Relaxed structures from a DFT study of these cases:
- a Si vacancy with added H near the interface of SiO2 on the polar faces of 4H-SiC
- a Si vacancy near the interface of SiO2 on the polar faces of 4H-SiC

They can include metastable forms and reference structures, such as a clean host or a free molecule. Learned potentials proposed many of the starting structures, and made any amorphous part.

A periodic cell (C91H9O63Si119, charge -2, net moment 1 μB), relaxed in HSE06:
282
Lattice="11.0972 0 0 -0.4268 11.089 0 -0.8096 0.6209 25.9901" pbc="T T T"
C 4.058 4.633 0.506
C 3.166 7.623 0.632
C 7.963 1.046 0.736
C 4.935 1.632 0.65
C 0.968 5.298 0.728
C 6.154 6.861 0.705
C 8.271 9.03 0.705
C 10.85 0.112 0.773
C 1.885 2.38 0.764
C 10.014 3.051 0.796
C 7.032 3.889 0.781
C 9.183 6.066 0.809
C 0.181 8.288 0.808
C 5.305 9.816 0.782
C 2.317 10.56 0.766
Si 3.626 2.895 1.242
Si 2.75 5.85 1.182
Si 5.735 5.127 1.302
Si 4.875 8.086 1.34
Si 7.033 10.326 1.282
Si 1.458 0.661 1.392
Si 6.598 2.175 1.36
Si 0.607 3.577 1.397
Si 8.736 4.319 1.401
Si -0.227 6.582 1.445
Si 7.853 7.32 1.357
Si 1.893 8.817 1.355
Si 9.98 9.498 1.386
Si 4.035 11.041 1.371
Si 9.632 1.364 1.509
C 2.75 5.84 3.122
C 6.595 2.149 3.236
C 3.621 2.896 3.158
C 5.727 5.109 3.193
C 7.876 7.318 3.23
C 4.878 8.071 3.213
C 1.905 8.804 3.232
C 7.035 10.312 3.19
C 4.035 11.035 3.24
C 1.468 0.667 3.261
C 9.602 1.387 3.335
C 0.618 3.607 3.264
C 8.736 4.355 3.264
C -0.221 6.569 3.289
C 9.998 9.52 3.257
Si 5.309 3.384 3.848
Si 2.342 4.122 3.828
Si 4.448 6.34 3.829
Si 6.592 8.57 3.841
Si 6.171 0.427 3.869
Si 3.185 1.177 3.863
Si 0.211 1.894 3.931
Si 8.298 2.632 3.9
Si 10.446 4.843 3.902
Si 7.438 5.593 3.86
Si 1.497 7.07 3.859
Si 9.583 7.803 3.894
Si 3.607 9.305 3.873
Si 0.617 10.025 3.887
Si 8.726 10.748 3.907
C 6.171 0.415 5.748
C 5.312 3.374 5.734
C 2.344 4.12 5.722
C 7.443 5.594 5.738
C 4.455 6.342 5.717
C 1.497 7.071 5.74
C 6.592 8.565 5.726
C 3.183 1.171 5.752
C 0.201 1.896 5.793
C 8.297 2.631 5.77
C 10.444 4.849 5.77
C 9.59 7.806 5.763
C 3.61 9.302 5.752
C 0.62 10.029 5.766
C 8.726 10.753 5.775
Si 1.482 0.665 6.411
Si 9.579 1.393 6.394
Si 6.585 2.134 6.386
Si 3.612 2.89 6.393
Si 0.643 3.628 6.39
Si 8.728 4.362 6.383
Si 5.727 5.106 6.358
Si 2.766 5.838 6.388
Si -0.21 6.579 6.383
Si 7.869 7.329 6.362
Si 4.886 8.065 6.384
Si 1.909 8.799 6.397
Si 10.013 9.53 6.409
Si 7.017 10.275 6.401
Si 4.036 11.024 6.396
C 8.731 4.361 8.249
C 5.723 5.102 8.218
C -0.204 6.584 8.246
C 7.87 7.337 8.218
C 1.481 0.669 8.288
C 9.577 1.391 8.255
C 6.582 2.124 8.256
C 3.614 2.882 8.278
C 0.646 3.629 8.255
C 2.765 5.83 8.254
C 4.887 8.063 8.262
C 1.91 8.804 8.257
C 10.012 9.534 8.281
C 7.017 10.281 8.274
C 4.035 11.022 8.272
Si 6.987 3.86 8.842
Si 9.165 6.125 8.834
Si 7.874 0.913 8.924
Si 4.88 1.648 8.946
Si 1.91 2.4 8.929
Si 10.042 3.108 8.855
Si 4.034 4.612 8.918
Si 1.067 5.35 8.927
Si 6.166 6.824 8.873
Si 0.214 8.304 8.918
Si 8.293 9.045 8.911
Si 5.309 9.783 8.925
Si 2.337 10.514 8.921
Si -0.662 11.264 8.913
Si 3.177 7.555 8.956
C 10.047 3.09 10.706
C 6.982 3.831 10.685
C 9.175 6.127 10.675
C 6.318 6.678 10.694
C 3.062 7.519 10.737
C 7.884 0.917 10.825
C 1.904 2.404 10.825
C 4.035 4.604 10.813
C 1.048 5.317 10.821
C 0.18 8.311 10.796
C 8.287 9.051 10.799
C 5.329 9.861 10.794
C 2.328 10.521 10.799
C -0.669 11.276 10.795
C 4.874 1.653 10.863
Si 8.728 4.361 11.088
H 5.061 8.863 11.175
Si 1.478 0.666 11.405
Si 9.586 1.426 11.45
Si 6.605 2.154 11.445
Si 5.756 5.087 11.404
Si 2.784 5.89 11.433
Si -0.238 6.563 11.392
Si 7.881 7.313 11.418
Si 1.941 8.761 11.408
Si 10.008 9.54 11.394
Si 3.6 2.907 11.492
Si 0.6 3.619 11.454
Si 7.014 10.276 11.461
Si 4.02 10.993 11.486
C 8.742 4.345 12.81
C 1.479 0.678 13.262
C 5.818 5.089 13.285
C 2.795 5.865 13.343
C -0.274 6.533 13.292
C 7.906 7.278 13.312
C 1.894 8.795 13.294
C 10.019 9.563 13.257
C 9.589 1.458 13.421
C 6.624 2.177 13.37
C 0.57 3.626 13.407
C 7.029 10.284 13.352
C 4.02 10.985 13.406
C 3.584 2.924 13.45
C 4.939 8.078 13.698
Si 10.2 4.798 13.831
Si 7.637 5.446 13.786
Si 9.608 7.815 13.843
Si 8.358 2.884 13.858
Si 5.351 3.415 13.947
Si 4.565 6.356 13.939
Si 1.444 7.072 13.879
Si 0.631 10.033 13.868
Si 8.736 10.78 13.925
Si 6.168 0.426 13.956
Si 3.169 1.147 13.951
Si 0.23 1.876 13.985
Si 2.26 4.215 14.018
Si 6.627 8.522 14.024
Si 3.589 9.188 14.069
C 8.727 4.403 15.121
H 1.277 7.117 15.33
O 9.621 7.966 15.479
O 0.646 10.219 15.518
O 6.062 0.475 15.582
O 2.948 1.042 15.587
O 5.516 3.541 15.595
O 4.71 6.027 15.579
O 7.09 8.586 15.65
O 8.799 10.547 15.565
O 0.424 1.659 15.656
O 2.007 4.47 15.653
O 3.179 9.036 15.714
Si 8.576 9.031 16.126
Si 1.53 0.536 16.197
H 8.714 4.439 16.207
Si 5.159 4.815 16.519
Si 6.206 0.788 17.133
H 10.391 1.74 17.051
Si 2.417 5.113 17.081
O 2.462 6.725 17.124
Si 3.035 8.251 17.113
O 7.442 1.805 17.337
O 3.865 4.483 17.445
O 6.254 5.19 17.654
O 8.849 8.979 17.705
O 4.884 1.514 17.752
O 4.51 8.22 17.781
O 1.236 11.462 17.806
O 10.024 1.574 17.931
O 6.043 10.457 17.878
O 2.032 9.027 18.141
O 1.499 4.575 18.317
Si 8.615 2.174 18.374
O 8.722 3.792 18.533
Si 5.569 9.091 18.603
O 8.946 6.5 18.72
Si 8.405 8.02 18.913
Si 1.467 10.306 18.938
O 6.794 8.108 18.983
Si 4.532 2.227 19.16
Si 5.852 5.031 19.244
O 2.963 2.582 19.32
O 5.437 3.496 19.509
Si 8.676 5.096 19.487
Si 1.868 3.712 19.64
H 4.822 5.965 19.691
O 0.057 10.059 19.686
O 8.194 1.469 19.775
O 4.878 9.545 19.988
O 7.199 5.247 20.126
O 0.503 3.028 20.191
O 2.511 10.648 20.161
O 4.957 1.15 20.28
O 9.03 8.611 20.274
O 9.757 4.877 20.668
Si 4.061 10.75 20.654
Si 10.076 9.702 20.825
O 2.419 4.661 20.871
Si 8.67 1.179 21.279
Si -0.534 3.62 21.292
O 9.237 10.988 21.339
O 9.529 2.478 21.745
O 1.052 6.705 21.766
O -0.254 9.016 22.081
O 7.34 0.953 22.199
Si 1.649 5.25 22.17
O 4.52 10.673 22.213
O 0.402 4.231 22.489
Si 0.19 7.639 22.765
Si 5.619 11.53 23.052
O 9.971 6.791 23.222
O 2.533 5.495 23.506
O 5.216 1.567 23.834
O 1.144 7.922 24.048
O 8.834 4.458 24.121
O 4.116 3.7 24.234
O 9.758 2.031 24.336
O 5.07 5.997 24.315
O 3.929 8.185 24.281
O 6.668 8.253 24.295
O 2.376 10.117 24.346
O 6.169 10.658 24.284
O -0.002 11.251 24.348
O 2.626 1.582 24.378
O 8.71 10.379 24.354
Si 9.591 5.874 24.49
Si 3.676 5.174 24.614
Si 4.079 2.203 24.761
Si 5.312 7.516 24.834
Si 2.435 8.564 24.779
Si 7.31 9.679 24.845
Si 1.497 11.323 24.92
Si 9.631 11.629 24.907
Si 8.798 3.121 25.068
O 7.446 2.145 25.348
O -0.098 5.67 25.305
O 8.547 6.756 25.365
H 0.992 3.009 25.661
H 6.256 4.497 25.678
H -0.647 8.864 25.704
H 4.467 10.45 25.681

A periodic cell (C91H9O63Si119, charge -3), relaxed in HSE06:
282
Lattice="11.0972 0 0 -0.4268 11.089 0 -0.8096 0.6209 25.9901" pbc="T T T"
C 4.058 4.632 0.506
C 4.936 1.631 0.65
C 3.166 7.623 0.632
C 7.963 1.046 0.736
C 0.968 5.298 0.729
C 6.154 6.86 0.705
C 8.27 9.03 0.704
C 10.849 0.112 0.773
C 1.886 2.38 0.764
C 10.014 3.051 0.795
C 7.032 3.889 0.781
C 9.182 6.066 0.809
C 0.181 8.287 0.806
C 5.305 9.815 0.781
C 2.317 10.56 0.765
Si 3.627 2.895 1.247
Si 2.75 5.849 1.188
Si 5.736 5.126 1.307
Si 4.875 8.085 1.345
Si 7.032 10.325 1.288
Si 1.459 0.661 1.396
Si 6.598 2.174 1.365
Si 0.607 3.577 1.401
Si 8.736 4.318 1.405
Si -0.227 6.582 1.448
Si 7.853 7.32 1.361
Si 1.892 8.817 1.358
Si 9.98 9.497 1.39
Si 4.035 11.041 1.375
Si 9.631 1.364 1.512
C 2.751 5.84 3.121
C 6.595 2.148 3.237
C 3.622 2.896 3.158
C 5.728 5.108 3.193
C 7.877 7.317 3.23
C 4.878 8.07 3.212
C 1.905 8.803 3.231
C 7.035 10.312 3.189
C 4.035 11.034 3.239
C 1.468 0.667 3.26
C 9.602 1.387 3.334
C 0.619 3.607 3.264
C 8.737 4.354 3.265
C -0.222 6.569 3.288
C 9.998 9.519 3.256
Si 2.342 4.122 3.833
Si 4.449 6.339 3.835
Si 6.591 8.569 3.848
Si 6.171 0.426 3.876
Si 3.185 1.177 3.868
Si 0.21 1.893 3.935
Si 8.298 2.63 3.906
Si 5.31 3.383 3.856
Si 10.446 4.842 3.907
Si 7.438 5.593 3.866
Si 1.498 7.07 3.864
Si 9.583 7.803 3.9
Si 3.608 9.304 3.879
Si 0.618 10.025 3.892
Si 8.727 10.748 3.911
C 6.171 0.412 5.749
C 3.183 1.172 5.75
C 5.314 3.374 5.738
C 2.345 4.119 5.722
C 7.444 5.593 5.739
C 4.456 6.34 5.716
C 1.497 7.071 5.739
C 6.592 8.562 5.725
C 3.61 9.3 5.75
C 0.2 1.896 5.793
C 8.296 2.629 5.771
C 10.445 4.848 5.77
C 9.59 7.806 5.765
C 0.62 10.03 5.764
C 8.727 10.753 5.771
Si 1.483 0.666 6.417
Si 9.579 1.391 6.402
Si 6.584 2.129 6.397
Si 3.613 2.888 6.402
Si 0.644 3.628 6.395
Si 8.728 4.36 6.388
Si 5.729 5.107 6.369
Si 2.768 5.838 6.394
Si -0.209 6.579 6.389
Si 7.868 7.328 6.372
Si 4.886 8.064 6.399
Si 1.911 8.8 6.402
Si 10.013 9.531 6.415
Si 7.018 10.271 6.411
Si 4.034 11.021 6.406
C 8.733 4.358 8.248
C 5.731 5.104 8.226
C -0.202 6.585 8.247
C 7.871 7.331 8.222
C 1.479 0.672 8.287
C 9.575 1.39 8.257
C 6.581 2.117 8.262
C 3.617 2.882 8.282
C 0.647 3.631 8.255
C 2.767 5.831 8.253
C 4.889 8.062 8.259
C 1.908 8.807 8.254
C 10.014 9.534 8.281
C 7.023 10.273 8.266
C 4.027 11.019 8.264
Si 6.988 3.853 8.846
Si 9.169 6.122 8.836
Si 7.869 0.898 8.942
Si 1.913 2.402 8.932
Si 10.043 3.105 8.857
Si 4.035 4.614 8.924
Si 1.072 5.353 8.931
Si 6.163 6.833 8.887
Si 0.216 8.307 8.923
Si 8.29 9.047 8.914
Si 2.341 10.515 8.923
Si -0.662 11.266 8.916
Si 4.879 1.633 8.964
Si 3.18 7.564 8.963
Si 5.311 9.792 8.979
C 10.053 3.098 10.706
C 6.984 3.841 10.685
C 9.171 6.127 10.673
C 6.232 6.769 10.744
C 3.028 7.52 10.731
C 5.351 9.954 10.749
C 7.908 0.933 10.836
C 1.904 2.412 10.826
C 4.035 4.623 10.816
C 1.042 5.317 10.823
C 0.17 8.319 10.797
C 8.284 9.054 10.796
C 2.326 10.528 10.796
C -0.666 11.283 10.796
C 4.859 1.676 10.874
Si 8.731 4.362 11.087
H 5.481 7.484 11.12
Si 1.484 0.668 11.401
Si 9.591 1.435 11.448
Si 6.603 2.151 11.436
Si 5.768 5.097 11.394
Si 2.775 5.903 11.429
Si -0.242 6.569 11.386
Si 7.878 7.311 11.399
Si 1.94 8.768 11.398
Si 9.996 9.546 11.388
Si 6.965 10.269 11.433
Si 3.601 2.922 11.49
Si 0.6 3.623 11.452
Si 4.056 10.958 11.459
C 8.741 4.347 12.809
C 1.479 0.681 13.263
C 5.816 5.091 13.285
C 2.789 5.867 13.344
C -0.277 6.536 13.288
C 7.903 7.281 13.304
C 1.89 8.798 13.291
C 10.014 9.567 13.254
C 7.024 10.285 13.346
C 9.591 1.463 13.423
C 6.624 2.178 13.367
C 0.568 3.629 13.409
C 4.02 10.985 13.401
C 3.581 2.93 13.452
C 4.933 8.071 13.724
Si 10.199 4.801 13.827
Si 7.635 5.451 13.781
Si 9.604 7.819 13.832
Si 6.165 0.422 13.942
Si 3.175 1.145 13.939
Si 8.355 2.884 13.852
Si 5.351 3.413 13.939
Si 4.558 6.355 13.941
Si 1.441 7.077 13.873
Si 0.628 10.035 13.861
Si 8.726 10.783 13.913
Si 0.229 1.878 13.981
Si 2.26 4.217 14.014
Si 6.621 8.528 14.011
Si 3.589 9.194 14.054
C 8.726 4.406 15.119
H 1.272 7.118 15.327
O 9.622 7.969 15.473
O 0.642 10.222 15.515
O 6.064 0.48 15.578
O 2.951 1.044 15.583
O 5.517 3.53 15.595
O 4.692 6.01 15.585
O 7.091 8.587 15.647
O 8.798 10.553 15.56
O 0.424 1.662 15.66
O 2.01 4.468 15.656
O 3.169 9.046 15.714
Si 8.576 9.035 16.111
Si 1.533 0.537 16.185
H 8.713 4.444 16.204
Si 5.156 4.8 16.515
H 10.392 1.729 17.037
Si 6.203 0.794 17.122
Si 2.423 5.113 17.077
O 2.466 6.724 17.133
Si 3.032 8.254 17.102
O 7.437 1.813 17.342
O 3.867 4.474 17.456
O 6.253 5.18 17.653
O 8.852 8.982 17.696
O 4.883 1.52 17.752
O 4.507 8.226 17.779
O 1.24 11.462 17.8
O 10.025 1.581 17.924
O 6.04 10.468 17.881
O 2.032 9.021 18.145
O 1.502 4.58 18.319
Si 8.617 2.176 18.368
O 8.725 3.794 18.54
Si 5.568 9.097 18.593
O 8.945 6.504 18.721
Si 8.405 8.027 18.9
Si 1.47 10.307 18.928
O 6.795 8.114 18.977
Si 4.53 2.23 19.159
Si 5.848 5.031 19.238
O 2.961 2.579 19.329
O 5.431 3.499 19.522
Si 8.672 5.1 19.487
Si 1.867 3.715 19.638
H 4.822 5.97 19.685
O 0.061 10.066 19.687
O 8.201 1.469 19.772
O 4.882 9.545 19.986
O 7.194 5.25 20.123
O 0.501 3.035 20.191
O 2.513 10.649 20.156
O 4.958 1.152 20.28
O 9.029 8.617 20.265
Si 4.063 10.75 20.648
O 9.751 4.883 20.672
Si 10.077 9.705 20.819
O 2.418 4.661 20.874
Si 8.672 1.18 21.275
Si -0.537 3.625 21.29
O 9.239 10.989 21.34
O 9.529 2.48 21.744
O 1.052 6.704 21.767
O -0.257 9.014 22.077
O 7.34 0.955 22.195
Si 1.649 5.249 22.172
O 4.521 10.674 22.209
O 0.399 4.233 22.49
Si 0.189 7.639 22.765
Si 5.619 11.531 23.049
O 9.97 6.791 23.223
O 2.532 5.493 23.508
O 5.215 1.568 23.83
O 1.144 7.925 24.045
O 8.837 4.456 24.119
O 4.114 3.699 24.233
O 9.757 2.03 24.335
O 5.067 5.998 24.313
O 3.927 8.185 24.28
O 6.664 8.254 24.294
O 2.373 10.116 24.344
O 6.17 10.659 24.279
O -0.001 11.253 24.347
O 2.628 1.58 24.376
O 8.709 10.379 24.353
Si 9.591 5.873 24.492
Si 3.675 5.173 24.618
Si 4.08 2.203 24.763
Si 5.31 7.516 24.838
Si 2.435 8.565 24.783
Si 7.308 9.68 24.848
Si 1.497 11.323 24.923
Si 9.631 11.628 24.91
Si 8.798 3.12 25.071
O 7.445 2.146 25.347
O -0.098 5.673 25.304
O 8.543 6.753 25.363
H 0.993 3.01 25.661
H 6.255 4.496 25.678
H -0.648 8.863 25.703
H 4.467 10.449 25.68

A periodic cell (C91H9O63Si119, charge -1), relaxed in HSE06:
282
Lattice="11.0972 0 0 -0.4268 11.089 0 -0.8096 0.6209 25.9901" pbc="T T T"
C 4.058 4.631 0.507
C 3.166 7.622 0.632
C 7.963 1.044 0.736
C 4.934 1.631 0.653
C 0.968 5.297 0.728
C 6.154 6.86 0.706
C 8.271 9.028 0.706
C 10.85 0.111 0.773
C 1.885 2.378 0.766
C 10.014 3.049 0.797
C 7.032 3.887 0.782
C 9.182 6.064 0.809
C 0.181 8.286 0.808
C 5.304 9.815 0.783
C 2.317 10.558 0.766
Si 3.626 2.894 1.241
Si 2.75 5.848 1.179
Si 5.735 5.126 1.3
Si 4.875 8.084 1.338
Si 7.033 10.324 1.28
Si 1.458 0.659 1.39
Si 6.597 2.173 1.359
Si 0.606 3.576 1.395
Si 8.736 4.317 1.4
Si -0.227 6.581 1.443
Si 7.853 7.318 1.355
Si 1.893 8.815 1.352
Si 9.98 9.496 1.385
Si 4.034 11.04 1.369
Si 9.632 1.363 1.508
C 2.75 5.838 3.123
C 6.594 2.147 3.238
C 3.62 2.894 3.16
C 5.727 5.107 3.193
C 7.876 7.316 3.232
C 4.877 8.069 3.213
C 1.904 8.802 3.232
C 7.034 10.31 3.191
C 4.035 11.033 3.241
C 1.468 0.665 3.262
C 9.602 1.385 3.336
C 0.618 3.605 3.266
C 8.735 4.353 3.266
C -0.222 6.567 3.29
C 9.999 9.518 3.258
Si 5.309 3.382 3.846
Si 2.341 4.12 3.824
Si 4.448 6.338 3.824
Si 6.591 8.568 3.836
Si 6.171 0.425 3.866
Si 3.185 1.175 3.86
Si 0.21 1.892 3.928
Si 8.297 2.63 3.897
Si 10.444 4.841 3.898
Si 7.437 5.591 3.857
Si 1.497 7.068 3.854
Si 9.582 7.801 3.891
Si 3.607 9.303 3.867
Si 0.618 10.023 3.883
Si 8.726 10.747 3.903
C 5.312 3.373 5.736
C 2.344 4.118 5.726
C 7.441 5.593 5.74
C 4.453 6.339 5.717
C 1.495 7.069 5.741
C 6.59 8.562 5.725
C 6.17 0.412 5.75
C 3.184 1.168 5.753
C 0.201 1.893 5.795
C 8.296 2.629 5.771
C 10.443 4.846 5.771
C 9.588 7.805 5.764
C 3.608 9.3 5.75
C 0.621 10.027 5.768
C 8.726 10.751 5.775
Si 1.483 0.664 6.406
Si 9.578 1.391 6.391
Si 6.584 2.131 6.383
Si 3.613 2.886 6.389
Si 0.641 3.625 6.384
Si 8.726 4.36 6.378
Si 5.726 5.105 6.355
Si 2.765 5.836 6.379
Si -0.214 6.577 6.375
Si 7.866 7.328 6.358
Si 4.885 8.064 6.371
Si 1.909 8.796 6.388
Si 10.013 9.528 6.402
Si 7.018 10.272 6.396
Si 4.036 11.02 6.392
C 8.728 4.359 8.25
C 5.721 5.103 8.222
C -0.209 6.582 8.245
C 7.867 7.337 8.219
C 1.481 0.667 8.289
C 9.576 1.39 8.257
C 6.58 2.121 8.259
C 3.615 2.877 8.281
C 0.644 3.627 8.255
C 2.762 5.829 8.258
C 4.887 8.061 8.255
C 1.911 8.798 8.261
C 10.017 9.533 8.28
C 7.022 10.275 8.271
C 4.033 11.014 8.272
Si 10.038 3.106 8.85
Si 6.984 3.859 8.837
Si 9.159 6.122 8.827
Si 7.871 0.908 8.922
Si 4.882 1.637 8.945
Si 1.91 2.398 8.923
Si 4.033 4.605 8.909
Si 1.059 5.348 8.912
Si 6.164 6.828 8.88
Si 3.189 7.555 8.92
Si 0.211 8.301 8.905
Si 8.296 9.046 8.899
Si 5.316 9.78 8.94
Si 2.339 10.515 8.914
Si -0.662 11.265 8.907
C 10.048 3.099 10.706
C 6.977 3.839 10.686
C 9.166 6.13 10.674
C 6.271 6.724 10.704
C 3.047 7.507 10.739
C 7.89 0.931 10.829
C 1.903 2.407 10.825
C 4.031 4.597 10.813
C 1.042 5.33 10.817
C 0.196 8.303 10.793
C 8.305 9.053 10.792
C 5.357 9.927 10.759
C 2.328 10.524 10.8
C -0.665 11.28 10.795
C 4.872 1.65 10.87
Si 8.724 4.363 11.085
Si 1.476 0.672 11.402
Si 9.59 1.432 11.448
Si 6.601 2.152 11.444
Si 5.753 5.106 11.387
Si 2.777 5.857 11.442
Si -0.247 6.566 11.391
Si 7.86 7.322 11.394
Si 1.936 8.793 11.419
Si 10.015 9.548 11.389
Si 7.003 10.267 11.44
Si 3.596 2.9 11.492
Si 0.599 3.619 11.451
Si 4.032 10.959 11.479
H 4.941 8.163 12.525
C 8.735 4.346 12.809
C 1.476 0.68 13.262
C 5.811 5.091 13.274
C -0.281 6.535 13.293
C 7.896 7.281 13.299
C 1.89 8.798 13.303
C 10.018 9.563 13.258
C 7.024 10.281 13.344
C 9.585 1.459 13.425
C 6.619 2.178 13.377
C 0.563 3.628 13.407
C 2.788 5.861 13.353
C 4.017 10.979 13.413
C 3.579 2.925 13.456
C 4.924 8.077 13.627
Si 10.192 4.797 13.834
Si 7.634 5.444 13.785
Si 9.602 7.819 13.839
Si 8.354 2.886 13.862
Si 5.346 3.415 13.949
Si 4.549 6.298 13.949
Si 1.428 7.072 13.887
Si 0.62 10.045 13.874
Si 8.734 10.782 13.923
Si 6.168 0.43 13.962
Si 3.162 1.15 13.953
Si 0.225 1.876 13.987
Si 2.248 4.202 14.029
Si 6.68 8.54 14.024
Si 3.542 9.235 14.099
C 8.719 4.408 15.124
H 1.273 7.129 15.337
O 9.584 7.957 15.474
O 0.66 10.217 15.522
O 6.063 0.455 15.585
O 2.949 1.034 15.588
O 5.506 3.596 15.59
O 4.757 6.111 15.581
O 7.05 8.578 15.647
O 8.774 10.531 15.561
O 0.425 1.658 15.654
O 1.999 4.479 15.655
O 3.25 8.996 15.72
Si 8.55 9.023 16.135
Si 1.528 0.541 16.207
H 8.705 4.447 16.209
Si 5.169 4.866 16.526
Si 6.208 0.77 17.142
H 10.39 1.756 17.065
Si 2.399 5.119 17.091
O 2.443 6.733 17.114
Si 3.043 8.243 17.144
O 7.444 1.788 17.335
O 3.867 4.529 17.426
O 4.883 1.497 17.745
O 6.258 5.234 17.66
O 8.817 8.966 17.707
O 4.511 8.198 17.812
O 1.232 11.473 17.811
O 10.02 1.565 17.937
O 6.04 10.432 17.876
O 2.037 9.052 18.125
O 1.495 4.574 18.322
Si 8.61 2.166 18.382
O 8.713 3.787 18.522
Si 5.568 9.082 18.633
O 8.945 6.492 18.718
Si 8.4 8.006 18.93
Si 1.464 10.318 18.948
O 6.789 8.096 19.01
Si 4.539 2.223 19.152
O 2.974 2.593 19.3
Si 5.863 5.036 19.254
O 5.454 3.493 19.468
Si 8.685 5.085 19.488
Si 1.872 3.708 19.649
H 4.825 5.954 19.714
O 0.054 10.056 19.682
O 8.187 1.464 19.779
O 4.87 9.55 20.002
O 7.209 5.239 20.133
O 0.515 3.013 20.194
O 2.51 10.657 20.163
O 4.96 1.154 20.278
O 9.038 8.604 20.275
O 9.773 4.864 20.655
Si 4.058 10.76 20.669
Si 10.08 9.7 20.831
O 2.424 4.66 20.871
Si 8.668 1.174 21.284
Si -0.524 3.609 21.295
O 9.235 10.983 21.336
O 9.532 2.472 21.741
O 1.052 6.701 21.763
O -0.246 9.015 22.081
O 7.339 0.951 22.202
Si 1.652 5.249 22.173
O 4.515 10.685 22.222
O 0.41 4.224 22.489
Si 0.193 7.634 22.768
Si 5.621 11.533 23.064
O 9.972 6.788 23.221
O 2.535 5.498 23.505
O 5.222 1.573 23.842
O 1.146 7.917 24.049
O 8.835 4.456 24.12
O 4.111 3.699 24.234
O 9.758 2.03 24.335
O 5.072 5.994 24.317
O 3.931 8.184 24.281
O 6.67 8.25 24.295
O 2.376 10.114 24.345
O 6.169 10.655 24.29
O -0.002 11.249 24.347
O 2.627 1.579 24.377
O 8.71 10.377 24.353
Si 9.591 5.872 24.49
Si 3.677 5.174 24.615
Si 4.077 2.204 24.763
Si 5.314 7.514 24.834
Si 2.438 8.562 24.778
Si 7.312 9.676 24.846
Si 1.498 11.321 24.918
Si 9.632 11.627 24.906
Si 8.798 3.119 25.067
O -0.099 5.668 25.305
O 7.448 2.142 25.35
O 8.548 6.755 25.366
H 0.993 3.008 25.662
H 6.254 4.495 25.679
H -0.648 8.862 25.704
H 4.466 10.447 25.682
